Orthorhombic V11Fe from first principles

This crystal was derived from V11Co (Immm; itself a constructed crystal) by replacing Co by Fe.

Method
Our DFT code relaxed the cell in r2SCAN, with our DFT code's soft PAW datasets, plane waves to 500 eV, Gaussian smearing of 0.1 eV. That geometry also served for the hybrid HSE06 (our DFT code). A copy was also relaxed with PBEsol (our DFT code).

Computing times, on virtual CPUs of a shared AMD EPYC server
Method | k-points | One run
r2SCAN (our DFT code) | 8×8×8 | 2.2 min on 1 CPU
r2SCAN (VASP) | 8×8×8 | not given
PBEsol (our DFT code) | 8×8×8 | 89 s on 1 CPU
r2SCAN+rVV10 (our DFT code) | 8×8×8 | 87 s on 1 CPU
HSE06 (our DFT code) | 8×8×8 | 2 min on 16 CPUs
One run is the wall time to compute the 12-atom cell from scratch, at fixed geometry with those k-points, plus any analysis of its bands, orbitals and charges, which differs between methods.

The properties listed below are for a state with no moment on Fe. HSE06 tends to make a metal's bands too wide and its moments too large, so a GGA is often nearer to measurement. The density of states is a broadened average over interpolated bands, and can be 20% or more from the value at the Fermi level itself.

Structure
The crystal is orthorhombic (Immm). Its primitive cell in fractional coordinates:
a, b, c = 4.202, 5.921, 7.198 Å; α, β, γ = 114.29°, 106.97°, 90°
V 0 0 0
V 0.5 0.7432 0
V 0.5 0.2568 0
V 0.6686 0.6686 0.3373
V 0.3314 0.3314 0.6627
V 0.3359 0.8359 0.6718
V 0.6641 0.1641 0.3282
V 0.8367 0.0904 0.6735
V 0.1633 0.9096 0.3265
V 0.8367 0.5831 0.6735
V 0.1633 0.4169 0.3265
Fe 0 0.5 0

Properties
Property | Method and value
Formation energy (eV/atom) | r2SCAN gives −0.024, PBEsol gives −0.072
Volume per atom (Å³) | r2SCAN gives 12.89, PBEsol gives 12.60
Bulk modulus (GPa) | PBEsol gives 207
Density of states within 0.4 eV of E_F (states/eV per atom) | r2SCAN gives 1.31, HSE06 gives 1.05, PBEsol gives 1.33
Shear modulus (GPa) | PBEsol gives 45

It has no band gap in r2SCAN, and the states at the Fermi level are mainly V d. It has none in HSE06 either. The machine-learned potential PET-OMat-S disagrees on the shear modulus, giving 27 GPa.

Stability
At 0 K, PBEsol finds no imaginary vibration at the zone centre.